Relaxed structures: amorphous Al78Mg15Hf7 oxynitride with 28% N

A learned potential made each cell by melting and quenching, and DFT then relaxed it at 0 K.

A cell of the glass, with its volume free (Al34Hf3Mg7N16O40), relaxed in r2SCAN+rVV10:
100
Lattice="10.4974 0 0 0 10.4974 0 0 0 10.4974" pbc="T T T"
Mg 0.888 7.424 0.013
O 5.331 1.471 0.088
O 2.379 10.469 0.12
Mg 3.437 1.668 0.212
N 8.788 5.592 0.19
O 8.091 8.664 0.494
O 5.926 6.591 0.6
O 2.721 7.401 0.815
Al 3.506 9.106 0.752
Al 8.414 3.869 0.866
O 6.68 3.608 1.03
N 5.296 9.522 1.245
Al 0.763 3.355 1.438
O 4.124 4.414 1.395
O 7.495 0.887 1.46
Al 5.789 5.005 1.492
O 10.329 7.666 1.626
Al 5.781 0.805 1.663
Al 1.498 0.391 1.831
N 2.148 2.202 1.831
Al 9.213 8.993 1.843
N 10.227 0.022 1.873
O 1.063 5.014 1.995
Mg 2.855 5.834 2.037
N 9.529 3.033 2.149
Al 8.978 1.225 2.424
Hf 5.934 8.053 2.417
Al 3.627 3.07 2.545
N 2.807 9.789 2.591
Al 0.054 6.321 2.66
O 4.684 1.599 2.811
O 6.322 5.528 3.112
N 4.201 7.097 3.132
O 7.847 8.678 3.126
Al 2.743 8.19 3.401
O 9.176 5.62 3.452
Al 4.055 0.131 3.684
O 1.384 6.975 3.681
Al 9.579 3.928 3.761
O 3.677 4.152 3.913
O 5.575 9.696 3.926
N 8.467 0.844 4.193
Al 4.699 5.664 4.211
Al 7.298 9.907 4.369
Al 7.46 5.509 4.557
O 8.063 3.803 4.742
O 0.378 3.739 4.978
O 3.323 0.661 5.246
O 2.624 8.557 5.171
Al 7.763 2.166 5.329
Al 1.772 7.027 5.405
Mg 2.455 3.864 5.483
O 6.14 1.744 5.611
N 5.865 5.923 5.644
O 3.058 5.842 5.652
O 8.345 6.639 5.65
Al 9.321 0.196 5.824
Al 2.077 10.003 6.016
N 7.659 9.557 6.171
Al 4.596 1.494 6.283
N 0.287 9.765 6.302
Al 10.114 3.401 6.576
N 9.095 1.871 6.657
O 3.832 3.011 6.666
Al 4.415 6.226 6.771
N 0.753 6.803 6.844
Hf 6.916 7.591 6.831
Al 9.498 6.243 6.89
O 4.803 7.936 6.963
O 1.27 3.827 7.44
O 5.103 0.277 7.499
N 9.207 4.642 7.618
Al 0.013 8.444 7.554
Al 6.835 10.385 7.597
O 2.692 9.959 7.682
Al 1.76 5.609 7.958
O 8.93 7.578 8.007
Al 4.329 9.258 8.023
Al 4.217 3.735 8.239
N 3.625 5.513 8.297
O 6.822 6.027 8.334
Al 7.511 4.336 8.381
O 5.944 3.433 8.594
O 6.583 8.834 8.586
Mg 9.205 1.573 8.704
O 0.691 1.229 8.751
Al 1.476 2.77 8.877
O 7.408 0.809 8.985
Al 1.574 10.248 9.036
O 3.149 2.756 9.227
O 0.596 8.829 9.163
O 0.786 5.876 9.366
Al 9.901 4.716 9.461
N 8.393 3.181 9.638
O 3.984 8.623 9.567
Al 6.712 2.366 9.918
Mg 4.145 6.725 9.909
Hf 7.724 7.043 9.902
O 0.546 3.481 10.172
Mg 6.819 9.935 10.299

A cell of the glass, with its volume free (Al33Hf3Mg6N15O39), relaxed in r2SCAN+rVV10:
96
Lattice="10.3148 0 0 0 10.3148 0 0 0 10.3148" pbc="T T T"
O 2.877 4.546 0.075
N 9.301 0.709 0.294
Al 5.116 0.433 0.415
O 5.598 4.537 0.406
Hf 3.072 8.525 0.689
O 4.092 1.968 0.779
Al 1.222 4.274 0.846
Al 7.641 1.183 0.994
Al 4.162 3.754 1.023
Al 7.786 7.455 1.012
O 7.993 3.002 1.07
N 8.357 5.678 1.209
O 6.622 9.968 1.218
O 9.164 8.586 1.282
N 1.117 2.504 1.432
Al 2.586 1.458 1.585
O 1.832 10.154 1.559
Al 6.546 5.336 1.687
Mg 0.59 7.507 1.731
O 4.274 9.734 1.862
N 6.29 7.165 2.119
Hf 10.001 0.14 2.199
O 2.893 7.296 2.229
N 0.855 5.498 2.276
Al 5.771 8.959 2.393
O 3.767 4.302 2.703
Al 9.356 5.463 2.795
N 8.078 1.082 2.906
Al 8.043 2.929 2.864
O 6.758 4.212 3.098
O 0.498 8.819 3.249
O 3.11 1.601 3.27
Mg 0.761 2.99 3.37
O 9.348 3.851 3.538
Hf 2.563 5.718 3.497
Mg 2.28 10.155 3.647
O 0.507 1.074 3.869
N 8.689 6.735 3.984
Al 6.912 7.264 3.952
N 6.303 9.002 4.152
Al 3.469 2.923 4.327
Al 9.77 8.14 4.502
Al 7.368 0.293 4.559
O 2.005 3.953 4.575
Al 6.371 4.498 4.795
O 5.094 3.362 4.982
O 5.868 6.176 4.966
O 3.269 9.193 4.978
Al 9.848 0.875 5.316
N 8.919 9.602 5.298
O 3.239 6.531 5.409
O 0.675 7.272 5.435
Al 5.003 9.348 5.445
O 8.36 1.843 5.451
O 5.754 0.679 5.56
Mg 9.103 5.811 5.816
Al 2.236 7.988 5.828
O 3.256 2.103 5.99
O 7.588 4.423 6.004
Al 4.958 2.098 6.244
Al 4.786 6.493 6.359
Mg 1.681 3.126 6.51
O 0.625 1.313 6.571
Al 8.593 3.134 6.645
O 10.064 4.161 6.707
O 8.167 7.318 6.891
N 5.072 8.225 7.028
Al 8.542 9.076 7.016
N 2.032 8.816 7.495
O 5.747 2.51 7.706
O 4.725 5.358 7.747
Al 1.005 0.161 7.846
O 2.047 4.704 7.816
O 7.176 10.053 7.809
O 8.412 2.401 8.202
Al 3.67 8.522 8.215
Al 7 1.441 8.346
Al 0.366 4.774 8.257
N 9.859 9.313 8.281
O 10.143 6.457 8.484
Al 8.31 6.675 8.517
Mg 6.053 4.232 8.645
Al 0.775 7.969 8.601
Al 6.13 8.816 8.608
Al 3.279 5.402 8.828
O 7.79 5.047 8.878
O 1.463 1.215 9.13
O 3.32 7.102 9.296
N 4.564 9.436 9.53
N 7.558 8.006 9.56
N 10.312 3.909 9.802
Al 8.974 9.368 9.888
O 6.429 1.432 9.985
Al 0.261 2.02 10.099
Al 8.595 4.296 10.302
O 1.192 8.117 10.309

A cell of the glass, with its volume free (Al33Hf3Mg6N15O39), relaxed in r2SCAN+rVV10:
96
Lattice="10.1947 0 0 0 10.1947 0 0 0 10.1947" pbc="T T T"
Al 8.972 3.178 0.019
O 2.693 3.884 0.234
Al 6.924 5.178 0.427
O 0.279 6.895 0.399
Al 0.282 0.158 0.663
O 5.961 0.571 0.725
O 4.269 8.356 0.651
Hf 1.97 8.135 0.88
N 10.118 4.275 0.962
O 7.88 6.496 1.108
Al 7.715 0.436 1.175
O 1.042 1.627 1.367
Hf 4.236 6.524 1.378
Al 2.44 2.719 1.544
N 8.421 2.137 1.551
Al 9.565 5.921 1.571
Al 5.492 9.288 1.798
O 6.483 4.23 1.888
O 0.314 9.196 2.159
Al 10.167 2.934 2.342
O 7.295 9.285 2.26
O 3.935 2.338 2.357
O 2.813 9.295 2.422
O 2.437 6.686 2.483
Al 5.075 3.587 2.766
Al 7.564 3.038 2.942
O 1.614 3.513 2.895
N 5.293 7.557 2.851
Mg 7.385 7.119 3.153
N 9.628 6.355 3.296
O 4.107 4.902 3.494
Al 1.52 9.946 3.475
O 5.204 10.171 3.481
Al 9.78 8.154 3.614
O 6.05 2.606 3.805
Al 3.923 8.958 3.84
N 9.117 3.465 3.891
O 0.467 0.977 4.15
Al 2.545 4.075 4.236
Al 4.899 6.43 4.248
Al 1.983 6.871 4.219
Al 4.398 1.454 4.349
Mg 7.018 9.78 4.301
O 1.116 8.411 4.438
O 2.989 0.23 4.533
O 6.489 5.751 4.539
Al 9.844 5.077 4.609
N 8.353 8.311 4.67
Al 9.444 1.94 4.965
N 3.605 7.5 5.006
O 3.202 2.749 5.137
O 7.91 1.134 5.19
N 1.494 5.278 5.15
Mg 1.805 1.126 5.852
Al 7.134 4.971 5.91
O 5.058 1.37 6.025
O 8.852 5.333 6.179
O 6.37 9.159 6.231
O 0.228 2.372 6.337
Al 6.734 1.573 6.428
O 6.948 3.354 6.581
Hf 8.133 8.294 6.622
Al 3.093 8.093 6.68
Mg 3.947 2.748 7.047
Al 1.875 5.402 7.034
O 2.256 9.632 7.017
O 1.791 7.108 7.291
O 9.378 9.695 7.318
O 6.317 5.645 7.355
O 3.4 4.686 7.594
O 4.475 7.975 7.74
O 2.266 1.918 7.947
Al 0.708 2.797 7.942
Al 5.69 9.424 7.863
Al 9.206 5.384 8.017
Mg 0.665 8.515 8.029
N 6.926 0.865 8.146
O 9.183 7.145 8.134
Al 6.508 3.97 8.205
N 0.689 4.636 8.294
Al 2.655 0.262 8.533
Al 5.572 6.835 8.474
Al 8.675 0.552 8.572
O 4.4 0.231 8.699
O 6.778 8.14 8.691
N 5.111 3.041 8.883
O 9.655 2.057 8.98
N 7.96 4.422 9.235
Al 3.971 4.417 9.277
Al 5.599 1.365 9.36
N 1.54 9.601 9.711
N 5.291 5.681 9.921
Mg 8.445 7.906 9.898
Al 1.264 5.173 10.085
O 2.66 6.381 10.115
N 8.856 9.895 10.167

A cell of the glass, with its volume free (Al34Hf3Mg7N16O40), relaxed in r2SCAN+rVV10:
100
Lattice="10.4488 0 0 0 10.4488 0 0 0 10.4488" pbc="T T T"
O 7.254 3.793 0.04
O 5.068 10.067 0.228
O 1.198 3.804 0.387
N 10.337 0.34 0.573
O 3.837 4.336 0.62
Al 4.931 5.774 0.68
Al 6.358 2.5 0.804
O 7.542 1.116 0.856
O 3.841 7.087 0.937
O 2.836 1.503 1.226
Al 7.992 5.079 1.162
O 2.123 8.937 1.23
Al 2.63 3.251 1.273
O 1.068 6.336 1.308
O 9.342 3.897 1.627
Mg 6.52 10.094 1.648
Mg 9.118 1.93 1.785
Mg 9.423 7.941 1.844
N 6.275 5.744 1.947
Al 0.492 4.68 2.011
Al 2.458 7.305 1.982
Hf 1.233 10.444 2.188
O 8.661 6.246 2.396
O 7.647 8.712 2.372
N 5.858 2.861 2.463
O 2.108 4.007 2.753
Al 6.831 7.254 2.987
O 0.079 8.878 3.124
O 5.5 0.121 3.19
Al 5.952 4.459 3.245
O 8.876 0.852 3.369
O 1.02 1.548 3.734
O 10.435 5.051 3.728
O 2.532 7.051 3.717
Al 5.454 1.758 3.784
O 5.285 7.825 3.78
N 2.673 9.849 3.815
Al 4.466 9.382 3.945
Al 8.749 5.548 4.14
Mg 8.59 9.471 4.084
Al 3.116 3.827 4.187
O 3.762 2.182 4.284
O 4.531 4.827 4.257
O 7.396 4.367 4.391
Al 9.944 1.266 4.638
O 7.909 7.099 4.562
Al 2.495 1.014 4.669
Hf 1.345 8.35 4.718
Mg 4.357 6.567 5.128
O 6.443 1.886 5.323
Al 0.619 5.065 5.333
O 10.433 10.125 5.362
O 1.978 3.944 5.587
O 4.771 9.934 5.608
Al 7.647 3.256 5.798
O 9.132 2.236 5.856
O 9.325 4.951 6.026
N 0.729 6.759 5.997
N 7.672 9.51 6.036
Al 6.311 0.25 6.123
Al 7.362 7.652 6.166
N 2.259 1.161 6.512
O 5.914 6.753 6.483
N 2.148 8.889 6.64
Al 0.974 10.284 6.812
O 3.383 6.369 7.006
Al 2.042 2.867 7.056
Al 9.879 6.22 7.213
Hf 3.73 10 7.368
Al 1.891 7.199 7.459
O 7.019 3.6 7.582
N 8.612 7.451 7.583
Al 8.685 9.372 7.599
Mg 9.597 1.862 7.724
N 5.661 0.548 7.816
O 0.527 3.092 7.941
Al 4.85 6.754 7.894
N 10.226 10.301 8.181
O 2.857 3.67 8.447
Al 6.465 2.02 8.476
N 4.66 8.465 8.502
N 0.66 5.859 8.621
O 8.129 1.576 8.856
Al 6.997 4.783 9.037
Al 1.186 4.188 9.124
Al 5.939 9.633 9.088
N 5.3 5.476 9.215
O 1.706 8.179 9.241
O 2.724 0.13 9.304
Al 4.296 3.917 9.397
Al 8.382 7.599 9.411
N 7.712 9.319 9.363
Al 0.948 9.919 9.633
N 5.141 2.322 9.812
O 8.014 5.974 9.935
Al 8.675 0.351 10.042
Al 0.733 6.944 10.077
Mg 3.514 8.627 10.201
Al 3.928 0.978 10.362
O 9.782 7.906 10.413

A cell of the glass, with its volume free (Al33Hf3Mg6N15O39), relaxed in r2SCAN+rVV10:
96
Lattice="10.2724 0 0 0 10.2724 0 0 0 10.2724" pbc="T T T"
O 0.139 0.987 0.115
N 7.77 1.803 0.146
Hf 6.802 5.526 0.43
O 2.6 6.393 0.393
Mg 1.549 2.291 0.497
Al 9.188 7.874 0.491
N 8.595 4.578 0.687
N 0.968 4.177 0.781
Al 4.263 7.068 0.817
N 5.43 0.231 0.938
Mg 4.894 2.37 0.886
Al 2.733 4.604 0.858
O 3.506 8.57 1.146
O 8.519 9.422 1.31
Al 7.19 0.451 1.412
Mg 1.66 7.931 1.537
Al 10.069 10.263 1.525
O 3.103 2.661 1.624
Al 7.744 3.12 1.617
N 6.071 3.883 1.587
O 10.073 6.863 1.777
Al 9.954 4.717 2.004
O 5.63 6.585 1.955
O 1.328 9.734 2.133
Al 4.302 9.734 2.146
O 3.42 5.182 2.481
Al 5.111 4.638 2.893
O 9.958 0.886 3.033
N 7.146 1.447 2.974
N 8.923 3.635 3.177
O 5.164 8.732 3.341
Al 3.184 2.313 3.359
N 3.437 0.489 3.502
O 8.179 6.388 3.518
Al 1.444 0.484 3.63
Al 9.948 6.895 3.555
Al 6.285 7.233 3.612
Al 8.744 1.894 3.693
O 0.664 5.155 3.696
O 1.705 7.431 3.653
Al 2.361 5.805 3.756
O 4.646 3.126 3.919
O 1.549 2.436 4.028
O 6.013 5.45 4.205
Al 5.994 1.992 4.315
Al 7.854 4.792 4.349
Al 4.445 9.679 4.702
Al 0.274 3.631 4.831
O 9.771 8.035 4.826
O 6.632 7.999 5.132
O 6.961 3.234 5.187
O 3.219 5.35 5.171
O 1.037 9.992 5.203
O 9.465 2.023 5.383
Al 1.572 8.206 5.352
O 5.604 0.647 5.462
O 3.372 8.638 5.627
Al 8.228 8.199 5.663
Mg 5.069 4.908 5.836
N 9.082 4.651 5.863
Al 9.881 0.356 6.043
O 8.269 9.94 6.029
Al 8.254 3.06 6.409
O 1.336 3.673 6.469
Al 2.231 5.268 6.605
N 1.135 6.814 6.6
Al 6.775 0.293 6.839
Al 9.689 6.08 6.937
O 8.439 7.281 7.13
O 5.401 6.346 7.191
Mg 4.333 8.078 7.242
O 4.407 3.781 7.289
N 7.637 1.838 7.641
N 0.095 0.711 7.728
Al 1.014 2.423 7.722
N 5.926 9.38 8.005
O 2.993 5.727 8.117
Mg 6.828 7.44 8.239
O 2.693 8.707 8.348
Al 4.739 5.244 8.485
Al 3.8 2.804 8.575
O 9.898 3.09 8.644
O 10.21 5.761 8.659
Hf 1.581 7.031 8.815
N 2.338 1.81 8.853
Al 9.092 1.502 9.044
Al 6.781 2.676 9.026
O 6.459 4.414 8.988
Hf 1.409 10.111 9.002
O 5.188 1.833 9.13
Al 5.432 0.064 9.422
O 5.175 6.57 9.695
Al 9.948 4.446 9.767
O 3.903 4.059 9.869
N 0.466 8.481 9.949
O 7.792 7.204 10.016

A cell of the glass, with its volume free (Al33Hf3Mg7N15O40), relaxed in r2SCAN+rVV10:
98
Lattice="10.3463 0 0 0 10.3463 0 0 0 10.3463" pbc="T T T"
O 0.278 6.137 0.249
O 5.032 8.715 0.177
O 6.904 6.565 0.298
Al 9.591 2.083 0.371
N 3.273 3.556 0.411
Al 3.308 9.186 0.531
Al 2.184 2.058 0.622
Al 7.949 9.921 0.626
Mg 2.239 5.385 0.778
Mg 8.772 6.741 0.835
Al 5.3 7.059 0.847
O 6.61 0.524 1.081
O 1.874 8.197 1.101
O 6.247 3.143 1.218
O 8.558 8.613 1.567
Al 4.523 3.384 1.707
O 9.024 2.138 2.081
Al 5.345 0.495 2.218
N 1.4 1.629 2.214
N 3.912 9.67 2.394
O 4.136 1.849 2.567
Al 7.359 2.478 2.577
O 1.929 5.805 2.614
O 5.331 7.127 2.618
Al 1.675 7.546 2.731
O 8.77 6.316 2.79
Al 2.723 0.665 2.993
Al 8.947 8.049 3.156
Al 10.345 2.064 3.324
O 4.498 4.286 3.253
O 0.297 8.329 3.446
Mg 6.074 5.548 3.478
N 6.424 1.166 3.601
Al 4.49 8.351 3.583
N 7.373 3.929 3.744
Al 9.014 4.888 3.743
N 0.175 3.761 4.104
Hf 2.148 4.488 4.133
O 2.869 7.816 4.069
O 8.052 8.807 4.444
Hf 5.151 2.638 4.496
O 2.108 0.391 4.63
O 9.669 1.027 4.665
Al 6.889 10.148 4.708
Mg 0.365 9.715 4.828
N 5.56 8.829 5.097
N 3.21 3.127 5.41
O 6.445 5.897 5.408
O 8.968 5.476 5.498
Al 7.371 4.317 5.647
N 1.699 5.703 5.609
Al 2.129 7.467 5.644
O 4.485 0.875 5.813
Al 2.758 1.419 5.898
Al 10.1 4.138 5.959
Al 8.796 1.423 6.17
N 5.922 3.319 6.243
Hf 6.956 7.637 6.172
O 0.775 8.438 6.205
O 7.185 0.698 6.25
O 8.628 3.139 6.258
Al 4.495 9.502 6.406
O 3.327 8.202 6.772
Al 4.253 3.767 6.882
O 8.426 8.656 7.108
Al 6.041 1.742 7.324
Al 1.846 5.139 7.36
Mg 9.844 7.324 7.397
N 0.638 3.757 7.524
N 2.16 0.911 7.557
O 9.726 0.877 7.574
N 3.611 5.171 7.818
Mg 1.647 9.274 7.757
N 5.767 7.424 7.994
Al 0.745 2.001 8.089
O 4.958 10.182 8.065
O 4.414 2.474 8.163
O 8.477 6.028 8.319
O 1.131 6.461 8.272
Al 3.873 7.025 8.448
Al 9.027 9.797 8.537
Al 3.629 0.988 8.643
O 6.958 1.83 8.771
Al 6.841 6.116 8.934
O 0.066 8.72 8.935
Al 5.911 8.97 9.021
Mg 9.877 4.833 9.083
O 6.05 4.504 9.159
O 2.753 8.407 9.2
O 7.55 9.24 9.399
Al 4.242 4.561 9.477
Al 1.134 7.568 9.798
O 0.804 2.286 9.869
Al 6.993 3.158 9.854
O 8.717 3.516 10.114
O 9.216 0.488 10.181
O 3.147 0.618 10.31
N 3.978 6.214 10.261
